Computed properties of Ta9Ir (C2/m)

Ta9Ir was built from V9Ir (C2/m; itself a constructed crystal) by replacing V by Ta.

How was it computed?
PBEsol: plane-wave DFT (VASP), gave the structure
PET-OMat-S: machine-learned potential, relaxed for itself
r2SCAN: meta-GGA DFT (VASP), relaxed for itself

Computing times, on virtual CPUs of a shared Intel Xeon server
Method | k-points | One run
PBEsol (VASP) | 8×8×7 | 2.2 min on 8 CPUs
r2SCAN (VASP) | 8×8×7 | 3.6 min on 16 CPUs
PET-OMat-S | n/a | under 1 s on 1 CPU
One run is the wall time to compute the 10-atom cell from scratch, at fixed geometry with those k-points, plus any analysis of its bands, orbitals and charges, which differs between methods.

The density of states is a broadened average over interpolated bands, and can be 20% or more from the value at the Fermi level itself.

What does the calculation predict?
Formation energy (eV/atom): PBEsol gives −0.168, PET-OMat-S gives −0.173
Volume per atom (Å³): PBEsol gives 17.17, PET-OMat-S gives 17.77, r2SCAN gives 17.56
Bulk modulus (GPa): PET-OMat-S gives 203
Density of states at E_F (states/eV per atom): PBEsol gives 0.91, r2SCAN gives 0.88

It has no band gap in PBEsol, and the states at the Fermi level are mainly Ta d.

What is known of its stability?
At 0 K, PET-OMat-S finds no imaginary vibration in a supercell of 80 atoms.

Where are the atoms?
The crystal is monoclinic (C2/m). Its primitive cell in POSCAR format:
Ta9Ir
1.0
6.8764 -2.3078 0.0094
6.8764 2.3078 0.0094
-1.5441 0 5.4091
Ta Ir
9 1
Direct
0 0 0
0.2024 0.2024 0.3006
0.7976 0.7976 0.6994
0.199 0.199 0.7964
0.801 0.801 0.2036
0.4017 0.4017 0.5995
0.5983 0.5983 0.4005
0.4002 0.4002 0.0942
0.5998 0.5998 0.9058
0 0 0.5